Relaxed structures: amorphous SiO2/HfO2 with an oxide layer of 50% Mo and 50% Pa

Each slab has the added oxide between SiO2 below and HfO2 above. Learned potentials melted, quenched and relaxed it. DFT then relaxed only its middle, for up to 12 steps.

A slab (Hf24Mo4O118Pa4Si24), relaxed in r2SCAN:
174
Lattice="10.5 0 0 0 10.5 0 0 0 30" pbc="T T F"
O 4.413 2.258 5.089
O 3.94 5.146 5.139
O 2.058 3.404 5.278
O 4.41 7.723 5.393
O 2.868 0.084 5.55
O 1.858 6.798 5.548
O 5.436 10.142 5.48
Si 3.628 3.621 5.623
O 9.622 7.086 5.597
Si 4.308 0.776 5.838
O 0.536 1.276 5.786
O 7.02 7.79 5.755
Si 3.434 6.524 5.875
Si 5.616 8.594 6.044
O 0.703 9.109 5.967
O 10.113 3.799 6.118
Si 0.883 2.815 6.207
O 7.891 5.193 6.228
Si 0.564 7.515 6.225
Si 8.194 6.815 6.348
Si 1.424 10.497 6.286
O 8.135 2.381 6.939
Si 8.693 3.921 6.892
O 3.928 3.719 7.212
O 4.317 1.161 7.429
O 3.536 6.479 7.485
O 1.507 2.741 7.723
O 5.439 8.671 7.661
O 0.491 7.145 7.821
O 1.609 0.13 7.908
O 8.406 7.182 7.929
O 6.822 0.281 7.957
Si 7.302 1.797 8.223
Si 4.563 2.6 8.166
O 6.127 2.892 8.264
O 8.848 4.271 8.452
Si 1.221 1.483 8.71
O 10.11 1.438 8.809
Si 6.03 9.64 8.811
Si 9.74 7.282 8.867
Si 4.17 6.258 8.967
O 5.688 5.603 9.131
O 3.928 2.715 9.619
O 3.195 5.217 9.749
O 4.849 10.397 9.691
O 7.832 1.804 9.755
O 9.668 8.655 9.758
O 4.359 7.576 9.931
O 6.761 8.697 9.889
Si 9.095 4.581 10.001
O 9.788 6.049 9.959
O 1.731 1.475 10.228
Si 9.376 1.75 10.208
Si 3.706 3.968 10.635
O 9.818 3.266 10.685
O 7.676 4.66 10.748
Si 6.219 5.278 10.67
Si 5.661 7.99 10.886
O 1.627 6.893 11.005
O 2.668 9.405 11.062
Si 4.126 10.18 11.127
O 9.618 0.462 11.15
Si 9.411 9.349 11.215
O 5.119 4.309 11.344
O 6.259 6.664 11.535
Si 2.33 1.851 11.701
O 2.638 3.439 11.713
O 3.751 1.045 11.88
O 5.075 9.109 11.914
Mo 1.827 8.137 12.097
O 8.136 9.055 12.145
O 0.044 8.67 12.242
O 1.287 1.476 12.842
O 2.616 7.319 13.454
O 1.871 9.652 13.942
O 9.983 0.027 14.159
Si 1.023 0.54 14.15
Pa 8.644 8.822 14.266
O 5.43 2.456 14.368
O 8.823 6.723 14.372
O 6.388 8.58 14.478
O 2.823 4.421 15.262
Hf 2.48 8.314 15.393
O 1.543 1.374 15.471
O 4.016 9.793 15.585
O 7.666 10.303 15.604
O 9.97 3.867 15.724
Mo 5.507 3.061 15.942
O 5.464 4.852 15.869
O 1.234 6.659 15.877
Mo 5.872 9.588 15.901
O 3.755 6.982 16.173
O 9.607 8.195 16.233
Pa 9.358 5.82 16.257
O 7.212 2.867 16.52
Mo 2.474 5.404 16.572
O 9.909 0.643 16.777
O 5.824 0.709 16.817
Hf 0.364 2.476 16.858
O 4.02 2.463 16.852
O 1.747 9.457 16.878
Hf 3.187 0.618 17.141
O 7.52 6.32 17.172
O 5.961 8.444 17.19
Hf 5.45 6.359 17.343
Hf 7.944 1.132 17.381
O 1.341 4.279 17.573
Hf 10.306 9.383 17.638
O 3.661 5.248 17.959
O 9.328 2.527 18.185
O 8.35 9.748 18.163
O 1.715 1.526 18.303
O 9.681 5.456 18.306
O 4.021 10.224 18.604
O 5.946 5.008 18.733
O 1.326 6.919 18.77
O 4.675 7.261 19.232
O 7.529 1.216 19.382
Hf 1.091 5.055 19.588
Pa 7.906 5.962 19.732
O 10.278 9.053 19.658
O 7.626 7.944 19.877
O 2.885 3.728 19.986
Hf 4.433 5.405 20.072
Hf 8.896 2.449 20.21
O 0.244 3.309 20.24
Hf 8.229 9.862 20.167
Hf 1.911 2.09 20.288
O 7.852 4.054 20.288
Pa 4.526 9.243 20.428
Hf 1.023 7.767 20.531
O 10.163 6.105 20.818
O 9.687 0.698 20.924
O 2.554 6.026 20.855
O 2.694 8.728 20.86
O 6.33 10.165 20.937
O 3.078 0.706 20.968
O 6.133 5.886 21.032
O 1.118 2.088 22.576
O 4.619 2.086 22.574
O 8.12 2.086 22.574
O 1.118 7.339 22.584
O 4.618 7.337 22.579
O 8.123 7.335 22.582
O 1.121 4.813 22.776
O 4.619 4.812 22.775
O 8.122 4.81 22.774
O 1.121 10.061 22.773
O 4.621 10.06 22.771
O 8.124 10.059 22.774
Hf 2.871 0.675 23.059
Hf 6.373 0.673 23.058
Hf 9.872 0.675 23.061
Hf 2.87 5.927 23.067
Hf 6.372 5.924 23.065
Hf 9.871 5.926 23.068
Hf 1.12 3.339 24.162
Hf 4.62 3.337 24.16
Hf 8.121 3.337 24.16
Hf 1.121 8.591 24.166
Hf 4.621 8.589 24.163
Hf 8.123 8.589 24.165
O 2.873 2.044 24.53
O 6.37 2.045 24.528
O 9.868 2.043 24.533
O 2.876 7.295 24.539
O 6.368 7.296 24.534
O 9.869 7.293 24.542
O 2.869 4.485 24.59
O 6.37 4.485 24.588
O 9.871 4.484 24.59
O 2.87 9.737 24.587
O 6.372 9.737 24.586
O 9.873 9.736 24.59

A slab (Hf24Mo4O118Pa4Si24), relaxed in r2SCAN:
174
Lattice="10.5 0 0 0 10.5 0 0 0 30" pbc="T T F"
O 0.461 9.756 5.024
O 0.655 1.933 5.129
O 9.621 7.134 5.219
O 3.019 0.403 5.457
O 9.746 4.379 5.523
Si 1.363 0.512 5.633
Si 9.87 8.713 5.717
O 8.379 9.39 5.707
Si 10.28 2.947 6.114
O 5.738 10.232 6.136
Si 9.252 5.818 6.167
Si 4.124 10.233 6.514
O 7.651 5.815 6.572
O 3.642 8.702 6.575
O 8.962 2.128 6.652
O 4.944 6.432 6.65
Si 7.14 9.61 6.764
O 2.16 6.698 7.113
O 1.25 0.537 7.25
O 0.056 8.493 7.17
Si 3.674 7.267 7.285
O 0.745 3.134 7.429
Si 6.43 6.566 7.365
O 6.796 8.162 7.428
O 10.139 5.967 7.523
Si 0.728 7.141 7.766
O 7.773 0.113 7.878
O 4.055 0.388 8.008
Si 8.644 1.46 8.104
Si 0.999 1.764 8.286
O 10.041 1.368 8.946
O 7.594 2.415 8.918
O 6.143 5.999 8.886
O 3.961 7.389 8.881
O 2.246 1.914 9.266
O 0.938 7.35 9.338
Si 3.709 1.209 9.36
O 4.854 2.346 9.443
Si 5.241 6.998 9.839
Si 6.388 2.265 9.991
O 5.886 8.445 10.247
O 6.486 0.73 10.568
O 3.631 0.279 10.695
Si 0.827 6.954 10.877
O 6.504 3.553 10.971
O 0.883 5.338 11.067
O 5.034 5.991 11.094
Si 6.408 9.707 11.154
O 9.997 7.672 11.501
O 7.932 9.352 11.51
O 2.116 7.555 11.654
Si 5.914 4.815 11.833
Si 9.358 9.041 12.147
O 10.428 10.259 12.123
O 0.983 2.722 12.211
Si 3.931 0.106 12.296
Si 0.577 4.302 12.285
O 9.473 4.309 12.408
O 5.345 9.804 12.397
O 7.211 5.588 12.47
O 4.995 4.175 12.974
O 2.724 9.702 13.013
O 3.864 1.501 13.068
Si 2.359 8.104 13.136
Si 8.43 5.048 13.377
Pa 0.543 1.175 13.624
O 1.322 4.866 13.627
O 9.082 8.742 13.731
O 8.952 1.549 13.789
O 3.59 7.33 13.836
O 1.034 7.886 14.073
O 9.256 6.216 14.156
O 6.314 1.909 14.397
Hf 4.581 2.879 14.357
O 7.909 3.949 14.437
Si 9.966 7.626 14.467
Si 7.831 2.346 14.631
O 5.904 6.068 14.853
O 3.414 4.826 15.015
O 0.298 2.977 15.091
O 2.691 2.398 15.247
O 0.489 10.479 15.288
Mo 1.619 4.14 15.388
Mo 4.396 6.578 15.355
O 9.921 7.821 16.106
O 4.797 8.189 16.118
O 3.088 0.002 16.227
O 8.156 2.047 16.251
O 0.877 5.431 16.355
O 2.424 7.421 16.545
O 4.944 2.935 16.63
O 8.645 5.213 16.748
O 7.13 7.713 16.813
Pa 1.57 9.395 16.848
O 4.381 5.71 17.116
Hf 3.296 1.855 17.227
Mo 8.617 6.846 17.162
O 2.318 3.753 17.325
O 7.024 10.347 17.299
Mo 7.879 1.247 17.851
Hf 5.578 8.803 17.863
Pa 2.316 5.976 18.099
Hf 5.362 4.246 18.245
O 1.737 0.722 18.301
O 9.522 0.775 18.281
O 4.618 0.08 18.368
O 6.768 5.655 18.499
O 7.075 2.802 18.612
O 1.117 8.275 18.647
O 9.212 7.169 18.79
O 4.095 7.826 18.837
O 4.038 2.541 19.145
O 3.724 5.076 19.402
O 6.934 8.271 19.441
O 0.479 2.818 19.615
O 0.61 5.733 19.627
O 7.387 0.681 19.86
Pa 0.53 0.844 20.117
Hf 4.157 0.637 20.234
Hf 7.181 6.039 20.363
Hf 0.17 7.693 20.375
O 5.886 4.287 20.501
O 9.752 9.605 20.512
O 2.697 9.803 20.528
Hf 7.333 2.706 20.71
O 8.537 4.447 20.687
Hf 3.834 8.125 20.793
Hf 3.712 3.634 20.899
Hf 0.16 4.221 20.912
Hf 7.416 9.437 20.868
O 5.361 9.683 21.015
O 2.454 1.785 21.167
O 2.051 7.257 21.221
O 5.457 1.916 21.312
O 9.205 1.855 21.292
O 5.559 6.929 21.299
O 8.899 7.079 21.279
O 2.053 4.456 21.424
O 0.336 3.115 22.904
O 3.833 3.116 22.901
O 7.335 3.117 22.901
O 0.338 8.368 22.897
O 3.836 8.366 22.899
O 7.339 8.368 22.898
O 0.335 0.588 23.097
O 3.835 0.589 23.094
O 7.337 0.591 23.096
O 0.333 5.84 23.098
O 3.836 5.84 23.097
O 7.334 5.839 23.096
Hf 2.085 1.703 23.385
Hf 5.586 1.704 23.383
Hf 9.087 1.705 23.387
Hf 2.085 6.953 23.381
Hf 5.585 6.955 23.383
Hf 9.083 6.953 23.384
Hf 0.334 4.367 24.488
Hf 3.835 4.367 24.486
Hf 7.333 4.367 24.486
Hf 0.335 9.615 24.485
Hf 3.835 9.617 24.483
Hf 7.336 9.618 24.483
O 2.086 0.263 24.911
O 5.585 0.263 24.908
O 9.085 0.264 24.913
O 2.085 3.072 24.858
O 5.584 3.071 24.856
O 9.086 3.073 24.858
O 2.085 5.513 24.909
O 5.585 5.513 24.91
O 9.081 5.513 24.912
O 2.085 8.322 24.852
O 5.588 8.323 24.854
O 9.085 8.322 24.855

A slab (Hf24Mo4O118Pa4Si24), relaxed in r2SCAN:
174
Lattice="10.5 0 0 0 10.5 0 0 0 30" pbc="T T F"
O 3.448 8.718 5.037
O 0.634 7.739 5.192
O 6.03 9.548 5.167
O 8.596 8.468 5.526
O 4.009 0.845 5.633
Si 4.506 9.771 5.748
O 7.993 0.663 5.799
Si 2.166 7.961 5.763
O 9.42 3.087 5.917
Si 7.485 9.611 5.94
O 9.349 5.873 6.009
O 2.666 6.396 5.989
O 3.148 3.468 6.101
Si 9.773 7.464 6.081
O 10.472 0.589 6.183
Si 9.185 1.55 6.477
Si 3.411 1.947 6.696
Si 9.834 4.478 6.722
Si 2.521 4.906 6.697
O 0.948 4.583 6.871
O 1.863 9.152 6.877
Si 1.078 0.036 7.239
O 4.611 9.432 7.346
O 2.069 1.305 7.354
O 7.209 9.273 7.503
O 10.144 7.732 7.658
O 6.83 2.951 7.883
O 4.399 2.02 7.994
O 8.902 1.745 8.077
O 3.348 5.159 8.055
O 9.188 4.302 8.211
Si 5.838 8.989 8.301
O 0.243 10.16 8.579
Si 5.445 3.111 8.688
Si 8.253 3.059 8.657
O 5.655 7.423 8.689
O 5.555 4.748 8.836
Si 10.184 8.686 9.007
Si 2.937 5.138 9.64
O 5.828 9.964 9.586
Si 5.494 6.141 9.661
O 1.393 5.465 9.889
O 8.836 9.014 9.895
O 0.546 7.827 10.069
O 5.57 2.654 10.233
O 8.144 2.881 10.248
O 3.12 3.645 10.293
O 3.983 6.199 10.288
O 6.657 6.124 10.798
Si 0.473 6.388 10.845
O 9.556 5.603 11.092
Si 6.86 2.538 11.203
Si 5.931 10.129 11.181
Si 8.549 9.01 11.494
O 6.708 0.987 11.669
O 6.939 8.951 11.714
O 4.423 9.995 11.759
Si 3.26 3.311 11.878
O 4.012 1.949 12.322
O 1.19 6.6 12.309
O 9.341 7.823 12.256
O 9.059 10.354 12.309
O 7.083 3.624 12.382
Pa 7.887 5.653 12.448
O 4.14 4.498 12.488
O 1.879 0.596 12.648
O 1.775 3.231 12.568
Si 3.533 0.448 12.737
Si 1.299 1.942 13.425
O 10.151 1.894 13.436
O 6.005 5.912 13.62
Si 4.726 4.964 13.895
Pa 0.273 7.354 14.018
Mo 9.251 0.387 14.075
O 7.861 7.389 14.095
O 9.364 5.299 14.189
O 3.796 10.476 14.228
O 10.086 9.439 14.574
O 7.641 0.363 14.736
O 5.327 3.669 14.741
O 3.596 5.625 14.783
O 1.923 8.141 14.769
O 1.724 1.961 14.973
O 5.038 8.079 14.958
Mo 6.572 7.261 15.344
O 0.896 5.464 15.624
Hf 3.483 9.26 15.736
Si 9.752 5.356 15.813
O 9.945 1.138 15.913
O 6.477 5.793 16.249
O 9.585 6.978 16.178
O 4.106 1.907 16.354
Mo 5.294 3.085 16.469
Hf 2.679 5.751 16.531
O 6.774 2.07 16.588
O 7.201 8.433 16.601
O 5.016 10.122 16.742
Mo 0.951 1.59 16.79
O 9.015 4.39 16.821
Hf 6.967 10.474 16.853
O 2.351 0.149 16.968
O 3.26 7.588 17.043
O 0.865 3.276 17.121
O 4.157 4.432 17.145
O 8.817 10 17.802
Pa 9.404 7.965 18.288
O 0.316 1.161 18.511
Pa 3.962 0.7 18.649
O 2.369 5.615 18.562
O 1.084 8.443 18.599
O 2.729 2.455 18.705
O 5.307 2.73 18.695
O 6.485 0.176 18.75
Hf 9.12 4.171 18.871
O 9.646 6.139 18.985
O 8.167 2.333 19.095
O 4.774 6.069 19.215
Hf 3.186 7.423 19.163
O 4.341 9.212 19.173
Hf 3.787 4.207 19.342
Hf 9.015 0.576 19.574
O 7.297 7.823 19.691
O 7.542 4.611 19.965
O 2.42 0.451 20.205
O 9.64 9.044 20.151
O 10.369 3.607 20.253
Hf 1.398 2.368 20.427
Hf 6.514 2.416 20.399
Hf 1.156 9.424 20.439
Hf 6.157 9.444 20.433
Hf 6.299 6.143 20.466
O 5.038 0.884 20.774
O 2.58 3.87 20.823
O 2.289 7.889 20.826
O 5.236 4.144 20.908
O 7.574 0.581 20.952
O 10.447 0.803 20.995
O 5.126 7.769 21.052
O 0.984 2.48 22.581
O 6.234 2.47 22.582
O 0.986 5.969 22.575
O 6.235 5.972 22.578
O 0.986 9.472 22.58
O 6.237 9.466 22.581
O 3.709 2.47 22.774
O 8.957 2.475 22.772
O 3.71 5.97 22.771
O 8.96 5.972 22.768
O 3.71 9.469 22.772
O 8.962 9.475 22.774
Hf 4.825 0.719 23.065
Hf 10.074 0.726 23.064
Hf 4.825 4.221 23.064
Hf 10.077 4.224 23.062
Hf 4.829 7.719 23.065
Hf 10.077 7.721 23.059
Hf 2.24 2.471 24.163
Hf 7.491 2.472 24.165
Hf 2.241 5.969 24.16
Hf 7.494 5.97 24.162
Hf 2.242 9.468 24.162
Hf 7.492 9.47 24.163
O 0.948 0.727 24.534
O 6.197 0.721 24.535
O 0.949 4.227 24.537
O 6.2 4.224 24.535
O 0.95 7.721 24.531
O 6.2 7.721 24.538
O 3.388 0.718 24.587
O 8.638 0.723 24.59
O 3.39 4.22 24.588
O 8.641 4.222 24.587
O 3.39 7.719 24.588
O 8.642 7.72 24.584

A slab (Hf24Mo4O118Pa4Si24), relaxed in r2SCAN:
174
Lattice="10.5 0 0 0 10.5 0 0 0 30" pbc="T T F"
O 6.463 9.793 5.106
O 0.962 0.732 5.16
O 8.982 10.395 5.167
O 8.366 7.775 5.344
O 3.79 0.089 5.388
O 9.45 2.54 5.408
O 7.145 3.904 5.487
O 9.337 5.275 5.717
Si 7.912 9.303 5.685
Si 9.97 1.032 5.767
O 4.889 5.607 5.79
O 4.597 8.189 5.834
Si 5.062 9.721 5.944
Si 2.286 0.317 6.024
O 4.737 3.018 6.03
Si 8.681 3.822 6.055
Si 5.747 4.28 6.222
Si 9.066 6.73 6.399
Si 4.341 6.861 6.695
O 0.046 7.358 6.729
O 1.889 9.407 6.735
O 2.49 1.681 6.897
O 2.732 6.909 7.04
Si 3.699 2.698 7.22
Si 1.471 7.931 7.293
O 7.829 9.237 7.319
O 9.979 0.842 7.383
O 5.452 10.163 7.483
O 8.748 3.639 7.675
O 8.011 6.479 7.658
O 3.157 4.156 7.76
O 6.177 4.528 7.773
O 5.326 6.929 8.005
O 4.516 2.015 8.439
O 0.675 4.201 8.399
Si 6.609 5.971 8.379
Si 6.807 9.943 8.373
O 7.757 0.654 8.918
Si 9.396 0.772 8.9
Si 9.734 3.681 8.934
O 1.23 8.096 8.869
Si 2.157 4.081 9.056
O 9.776 2.195 9.595
O 6.146 9.231 9.666
O 10.045 10.009 9.696
O 2.496 2.674 9.836
Si 3.979 1.986 9.989
O 9.25 4.789 9.98
O 6.736 6.037 9.958
Si 0.255 8.585 10.053
O 2.327 5.218 10.193
O 3.972 0.4 10.284
O 9.588 7.47 10.329
Si 4.913 9.646 10.65
O 3.904 8.415 10.883
Si 9.49 5.994 11.028
O 4.804 2.718 11.197
O 1.24 8.656 11.327
Si 6.726 6.082 11.563
Si 1.877 5.376 11.758
O 0.321 5.751 11.864
Si 2.677 8.205 11.943
O 8.247 5.867 12.049
O 5.73 10.104 11.996
O 5.691 5.002 12.109
O 6.349 7.558 12.127
O 2.698 6.63 12.348
Si 5.488 3.438 12.505
O 2.039 4.004 12.582
O 1.645 1.312 12.761
O 6.901 2.812 12.963
O 2.94 9.113 13.239
Mo 6.671 9.059 13.195
Si 1.323 2.79 13.392
O 10.204 2.978 13.539
O 7.715 0.031 13.736
O 4.509 3.541 13.835
O 8.313 8.182 13.789
O 0.277 9.544 13.951
O 4.41 0.828 14.35
O 5.567 8.804 14.45
Pa 2.393 0.24 14.457
Pa 8.38 2.535 14.559
O 2.067 2.534 14.833
Mo 9.264 9.442 14.783
O 8.105 4.574 15.367
O 9.415 0.709 15.501
Mo 3.958 3.739 15.601
O 6.867 1.98 15.799
O 2.659 4.95 15.859
O 3.59 9.692 16.047
Pa 5.521 0.293 16.072
O 10.464 5.772 16.078
O 9.696 8.6 16.25
O 7.215 9.545 16.228
O 5.288 4.623 16.317
O 4.042 2.291 16.599
O 9.704 3.034 16.576
O 1.369 0.278 16.837
Mo 9.058 4.988 16.849
O 8.017 6.503 17.294
Hf 10.258 1.284 17.417
Hf 1.62 5.935 17.382
O 1.875 7.852 17.446
Hf 8.248 8.804 17.829
Hf 2.763 9.633 17.864
O 4.924 10.446 18.136
O 8.756 0.24 18.247
O 8.049 4.184 18.299
O 5.166 7.097 18.251
O 0 5.024 18.427
Pa 6.251 5.338 18.432
O 2.814 5.008 18.599
O 9.556 8.01 19.079
O 2.888 0.759 19.264
O 0.147 1.392 19.395
O 6.997 8.877 19.419
O 3.218 8.442 19.526
O 5.106 4.194 19.58
O 6.816 1.471 19.936
Hf 4.934 0.983 20.003
Hf 5.177 7.953 20.049
O 6.732 6.556 20.288
Hf 8.677 1.073 20.352
Hf 10.423 4.58 20.402
Hf 3.244 4.546 20.457
O 1.529 3.341 20.609
Hf 8.372 7.843 20.635
O 1.446 5.969 20.696
Hf 1.767 1.254 20.759
Hf 1.959 7.907 20.912
O 3.924 2.478 21.028
O 1.335 9.774 21.021
O 9.395 2.86 21.078
O 9.41 6.19 21.135
O 4.04 6.465 21.078
O 4.79 9.818 21.062
O 9.069 9.78 21.132
O 2.856 1.03 22.736
O 8.109 1.036 22.721
O 2.857 4.519 22.742
O 8.109 4.531 22.722
O 2.859 8.017 22.735
O 8.111 8.029 22.719
O 0.134 1.031 22.931
O 5.38 1.031 22.919
O 0.135 4.53 22.934
O 5.382 4.529 22.925
O 0.137 8.032 22.926
O 5.383 8.028 22.915
Hf 4.262 2.779 23.221
Hf 9.519 2.782 23.213
Hf 4.264 6.277 23.22
Hf 9.52 6.282 23.209
Hf 4.266 9.778 23.213
Hf 9.521 9.781 23.21
Hf 1.602 1.027 24.322
Hf 6.85 1.032 24.304
Hf 1.6 4.526 24.326
Hf 6.854 4.532 24.307
Hf 1.602 8.027 24.32
Hf 6.853 8.031 24.302
O 2.893 2.772 24.7
O 5.701 2.781 24.741
O 8.14 2.785 24.679
O 0.449 6.282 24.747
O 2.892 6.276 24.695
O 5.702 6.285 24.741
O 8.141 6.285 24.674
O 0.451 9.779 24.748
O 2.893 9.773 24.683
O 5.702 9.781 24.734
O 8.141 9.782 24.671
O 0.45 2.779 24.75

A slab (Hf24Mo4O118Pa4Si24), relaxed in r2SCAN:
174
Lattice="10.5 0 0 0 10.5 0 0 0 31" pbc="T T F"
O 3.967 4.629 5.487
O 3.258 1.998 5.723
O 1.226 3.705 5.779
O 4.621 7.228 5.82
Si 2.859 3.557 6.082
O 6.643 5.344 6.15
Si 5.016 5.669 6.234
O 9.304 4.615 6.53
O 6.356 9.007 6.485
O 3.869 9.921 6.539
O 9.648 1.973 6.551
O 8.404 7.239 6.588
O 8.76 9.915 6.712
Si 10.417 3.417 6.761
Si 4.815 8.59 6.754
Si 8.084 5.656 6.915
Si 3.644 0.997 6.969
Si 7.81 8.662 7.117
Si 8.967 0.831 7.5
O 5.014 1.647 7.558
O 2.965 3.715 7.694
O 4.716 5.544 7.812
O 2.458 1.23 8.111
O 7.546 1.38 8.058
O 0.539 3.223 8.28
O 4.599 8.04 8.284
O 8.011 5.58 8.544
O 2.336 6.853 8.468
Si 2.073 2.758 8.646
Si 6.07 1.26 8.705
Si 3.93 6.607 8.71
O 7.625 8.585 8.75
O 9.85 0.458 8.794
O 5.637 10.237 9.073
O 10.43 6.488 9.268
O 0.984 8.976 9.359
Si 1.233 7.389 9.533
Si 9.034 5.837 9.792
Si 6.569 9.156 9.841
O 5.896 2.105 10.042
Si 0.182 10.24 9.961
O 2.582 3.144 10.134
O 4.073 6.09 10.228
O 9.262 4.359 10.407
O 1.051 0.941 10.651
O 5.745 8.071 10.696
O 1.795 7.13 11.038
O 7.338 9.996 10.992
O 8.476 6.712 11.057
O 9.851 9.613 11.19
Si 3.123 6.356 11.523
Si 5.988 2.336 11.632
Si 3.052 3.391 11.675
O 7.364 3.122 11.831
Si 8.862 3.692 11.816
O 4.61 3.09 11.993
Si 0.784 1.638 12.114
O 10.005 2.619 12.087
O 2.756 4.915 12.136
Si 5.539 7.665 12.258
O 3.983 7.303 12.53
O 6.115 1.039 12.629
O 2.12 2.409 12.56
Si 8.049 6.336 12.606
O 6.417 6.35 12.571
Si 7.018 10.184 12.562
Si 9.975 9.699 12.805
O 8.751 4.882 12.941
O 6.009 8.996 13.132
O 0.409 0.487 13.168
O 8.45 10.153 13.332
O 0.14 8.421 13.449
O 8.448 7.262 13.811
O 8.815 2.71 14.659
O 2.63 0.346 15.125
Hf 9.908 7.592 15.162
O 10.159 5.521 15.413
O 2.579 3.545 15.501
O 6.918 0.633 15.598
Mo 8.862 4.285 15.611
O 10.257 9.683 15.638
O 7.385 5.129 15.78
Pa 5.071 10.301 15.919
O 1.386 7.839 15.975
Mo 1.593 9.711 16.092
Pa 9.023 1.074 16.172
O 0.699 1.514 16.252
O 5.198 7.016 16.294
O 3.498 8.957 16.42
Mo 2.436 2.238 16.55
O 8.488 7.765 16.553
O 4.181 1.546 16.726
O 9.045 3.362 17.12
Pa 3.362 6.891 17.479
Pa 6.832 7.12 17.63
O 5.825 9.641 17.626
O 2.013 5.492 17.735
O 8.884 0.062 17.788
O 1.673 10.111 17.764
O 2.188 2.924 18.126
O 5.67 4.901 18.126
O 5.116 7.455 18.86
O 7.716 6.012 19.264
O 2.761 7.901 19.289
O 4.349 2.845 19.447
O 0.028 5.754 19.53
O 7.37 8.496 19.507
O 3.72 0.062 19.645
O 0.233 0.522 19.637
O 7.15 0.527 19.623
O 0.026 3.262 19.634
Hf 1.667 4.557 19.628
Mo 5.358 4.293 19.738
O 3.652 5.318 19.693
O 0.076 8.533 19.664
O 7.138 3.439 19.751
Hf 5.59 9.756 19.807
Hf 1.82 9.737 19.947
Hf 8.99 9.908 19.869
Hf 8.947 4.523 20.025
O 5.602 5.772 21.028
Hf 3.655 6.968 20.992
Hf 3.732 1.694 21.13
Hf 0.24 1.881 21.113
Hf 7.158 1.87 21.148
Hf 0.168 7.119 21.089
Hf 7.274 7.121 21.079
O 1.87 5.942 21.235
O 2.058 3.204 21.313
O 5.466 0.636 21.402
O 1.964 0.681 21.421
O 8.943 0.754 21.371
O 5.391 8.38 21.41
O 8.914 5.924 21.495
O 5.408 3.191 21.599
O 8.921 3.228 21.604
O 1.971 8.458 21.578
O 8.874 8.499 21.552
O 0.187 2.066 23.212
O 3.691 2.066 23.217
O 7.188 2.068 23.215
O 0.189 7.315 23.213
O 3.691 7.316 23.215
O 7.184 7.317 23.217
O 0.19 4.591 23.408
O 3.692 4.593 23.408
O 7.186 4.594 23.409
O 0.189 9.843 23.407
O 3.691 9.843 23.409
O 7.187 9.845 23.407
Hf 1.941 3.477 23.695
Hf 5.438 3.476 23.7
Hf 8.938 3.477 23.697
Hf 1.939 8.729 23.694
Hf 5.439 8.726 23.698
Hf 8.938 8.728 23.697
Hf 0.19 0.815 24.797
Hf 3.691 0.812 24.799
Hf 7.19 0.814 24.799
Hf 0.19 6.063 24.796
Hf 3.691 6.063 24.799
Hf 7.188 6.062 24.801
O 1.935 2.108 25.169
O 5.443 2.107 25.175
O 8.941 2.107 25.172
O 1.942 4.915 25.223
O 5.437 4.912 25.23
O 8.938 4.913 25.223
O 1.936 7.357 25.166
O 5.439 7.356 25.173
O 8.941 7.354 25.167
O 1.942 10.167 25.221
O 5.44 10.164 25.226
O 8.938 10.165 25.223
